Relaxed structures: Fm-3m NdSb(100) on Fm-3m KCl(100)

1 cell of NdSb(100) on 1 of KCl(100), with [01-1] along [011]; the film is strained by −2.3% and −2.3% in the plane and +0.5% along its normal. The learned potential PET-MAD placed the film on the substrate, for up to three pairs of terminations. DFT then relaxed up to 6 Å on each side of the interface, with the rest of the substrate held and the rest of the film rigid, and the same atoms of each slab alone.

The interface (6 Cl, 6 K, 4 Nd and 4 Sb atoms), relaxed in r2SCAN+rVV10:
20
Lattice="4.4126 0 0 0 4.4126 0 0 0 43.2" pbc="T T F"
Cl 4.41 0.002 7.219
K 2.205 2.208 7.245
K 0.007 0.005 10.337
Cl 2.209 2.209 10.338
Cl 0 0 13.462
K 2.206 2.206 13.462
K 0 0 16.582
Cl 2.206 2.206 16.582
K 2.208 2.196 19.739
Cl 0.002 4.402 19.69
K 0.005 4.38 22.77
Cl 2.212 2.173 22.961
Nd 2.214 2.165 26.103
Sb 0.008 4.372 26.108
Sb 2.216 2.162 29.307
Nd 0.009 4.368 29.306
Nd 2.216 2.161 32.518
Sb 0.009 4.368 32.503
Nd 0.009 4.374 35.705
Sb 2.214 2.167 35.864

The strained slab of Fm-3m NdSb(100) alone (4 Nd and 4 Sb atoms), relaxed in r2SCAN+rVV10:
8
Lattice="4.4126 0 0 0 4.4126 0 0 0 23.04" pbc="T T F"
Sb 0.013 4.373 6.658
Nd 2.22 2.167 6.844
Nd 0.015 4.367 9.923
Sb 2.221 2.161 9.972
Sb 0.017 4.36 13.146
Nd 2.223 2.153 13.16
Nd 0.017 4.366 16.347
Sb 2.221 2.16 16.507
